Relaxed structures: F-43m ZnSe(110) on P63/mmc WS2(0001)

4 cells of ZnSe(110) on 10 of WS2(0001), with [001] along [1-100]; the film is strained by −0.8% and −2.8% in the plane and +1.6% along its normal. The learned potential PET-MAD placed the film on the substrate, for up to three pairs of terminations. DFT then relaxed up to 6 Å on each side of the interface, with the rest of the substrate held and the rest of the film rigid, and the same atoms of each slab alone.

The strained slab of F-43m ZnSe(110) alone (40 Se and 40 Zn atoms), relaxed in r2SCAN+rVV10:
80
Lattice="0 5.4861 0 -15.837 0 0 0 0 32" pbc="T T F"
Se -13.185 4.096 6.699
Se -9.227 4.096 6.699
Se -5.267 4.096 6.699
Se -1.309 4.096 6.699
Zn -15.167 5.219 7.342
Zn -11.207 5.219 7.343
Zn -7.248 5.22 7.343
Zn -3.289 5.22 7.343
Zn -13.183 2.907 8.818
Zn -9.223 2.907 8.818
Zn -5.263 2.908 8.818
Zn -1.304 2.908 8.818
Se -15.164 1.497 8.938
Se -11.204 1.498 8.938
Se -7.244 1.498 8.939
Se -3.285 1.498 8.938
Se -13.184 4.216 10.912
Se -9.225 4.217 10.911
Se -5.264 4.217 10.911
Se -1.306 4.217 10.911
Zn -15.162 0.133 10.961
Zn -11.203 0.133 10.961
Zn -7.243 0.133 10.961
Zn -3.284 0.133 10.961
Se -15.163 1.496 12.959
Se -11.204 1.496 12.959
Se -7.245 1.496 12.959
Se -3.285 1.496 12.959
Zn -13.184 2.891 12.959
Zn -9.224 2.891 12.959
Zn -5.265 2.891 12.959
Zn -1.306 2.891 12.959
Zn -15.163 0.148 14.987
Zn -11.204 0.148 14.987
Zn -7.245 0.148 14.987
Zn -3.285 0.148 14.987
Se -13.184 4.239 14.988
Se -9.224 4.239 14.988
Se -5.265 4.239 14.988
Se -1.306 4.239 14.988
Se -15.163 1.496 17.016
Se -11.204 1.496 17.016
Se -7.245 1.496 17.016
Se -3.285 1.496 17.016
Zn -13.184 2.891 17.015
Zn -9.224 2.891 17.015
Zn -5.265 2.891 17.015
Zn -1.306 2.891 17.015
Zn -15.163 0.148 19.044
Zn -11.204 0.148 19.044
Zn -7.245 0.148 19.044
Zn -3.285 0.148 19.044
Se -13.184 4.239 19.044
Se -9.224 4.239 19.044
Se -5.265 4.239 19.044
Se -1.306 4.239 19.044
Zn -13.182 2.877 21.041
Zn -9.223 2.877 21.041
Zn -5.264 2.877 21.041
Zn -1.304 2.877 21.041
Se -15.163 1.476 21.092
Se -11.204 1.476 21.092
Se -7.244 1.476 21.092
Se -3.285 1.476 21.092
Se -13.185 4.245 23.062
Se -9.225 4.245 23.062
Se -5.266 4.245 23.062
Se -1.307 4.245 23.062
Zn -15.163 0.167 23.185
Zn -11.204 0.167 23.185
Zn -7.245 0.167 23.185
Zn -3.286 0.167 23.185
Zn -13.19 2.478 24.656
Zn -9.231 2.478 24.656
Zn -5.271 2.478 24.656
Zn -1.312 2.478 24.656
Se -15.168 1.359 25.301
Se -11.209 1.359 25.301
Se -7.25 1.359 25.301
Se -3.29 1.359 25.301
